Relaxed point defects in Pt5Ge (C2/m)

Each is one defect in a periodic cell, named by the atoms that it adds and removes. Nearby atoms may have rearranged, and its site needn't be the most stable one. Unless it was free, the lattice is the bulk crystal's, which may come from another functional.

One interstitial O atom (Ge12OPt60), relaxed in r2SCAN with the lattice free:
73
Lattice="-3.7747 3.8424 8.6114 -11.2435 0.0016 -0.052 -8.4311 -11.4987 -0.0506" pbc="T T T"
Pt -14.057 -5.247 -0.058
Pt -11.22 -6.257 -0.049
Pt -5.59 -6.213 0.01
Pt -8.424 -5.25 -0.045
Pt -10.998 -1.499 0.024
Pt -13.365 -7.677 1.165
Pt -7.717 -7.656 1.194
Pt -10.53 -3.892 1.232
Pt -4.922 -3.813 1.229
Pt -7.73 0.001 1.185
Pt -2.009 -0.042 1.165
Ge -15.782 -7.653 1.723
Ge -10.167 -7.672 1.726
Ge -12.982 -3.848 1.733
Ge -7.358 -3.839 1.734
Ge -4.508 -0.034 1.652
Ge -10.141 0.063 1.764
Pt -14.557 -9.744 2.644
Pt -11.716 -9.616 2.636
Pt -20.175 -9.635 2.698
Pt -17.342 -9.475 2.722
Pt -17.365 -5.802 2.733
Pt -14.525 -1.952 2.691
Pt -8.924 -1.983 2.726
Pt -11.729 -1.859 2.739
Pt -6.118 -1.799 2.739
Pt -11.754 -5.851 2.777
Pt -8.935 -5.694 2.764
Pt -14.548 -5.65 2.773
Pt -13.153 -7.877 4.011
Pt -18.808 -7.672 4.128
Pt -16.019 -3.713 4.11
Pt -13.148 -0.005 4.147
Pt -10.306 -3.784 4.167
Pt -7.536 -0.006 4.188
Pt -10.348 -7.679 4.327
Pt -15.894 -7.631 4.287
Pt -13.089 -3.818 4.337
Pt -7.5 -3.794 4.316
Pt -10.296 0 4.308
Pt -4.663 0.002 4.339
Pt -17.447 -5.802 5.675
Pt -14.77 -5.451 5.716
Pt -14.52 -1.948 5.731
Pt -11.733 1.832 5.734
Pt -8.908 1.989 5.734
O -13.195 -6.808 5.773
Pt -11.507 -5.684 5.792
Pt -8.873 -5.637 5.752
Pt -8.894 -1.97 5.771
Pt -11.713 -1.825 5.751
Pt -6.09 -1.807 5.789
Pt -6.089 1.835 5.769
Pt -3.291 1.941 5.81
Ge -18.893 -7.675 6.71
Ge -16.138 -3.746 6.812
Ge -10.442 -3.724 6.847
Ge -13.271 0.003 6.784
Ge -7.664 0.011 6.793
Ge -13.482 -7.991 7.222
Pt -21.317 -7.638 7.203
Pt -15.852 -7.597 7.217
Pt -18.537 -3.806 7.284
Pt -12.926 -3.821 7.278
Pt -15.722 -0.01 7.328
Pt -10.103 -0.001 7.299
Pt -17.869 -6.229 8.5
Pt -12.12 -6.233 8.548
Pt -20.626 -5.219 8.522
Pt -14.988 -5.248 8.531
Pt -12.146 1.424 8.545
Pt -9.415 2.403 8.549
Pt -6.598 1.402 8.57
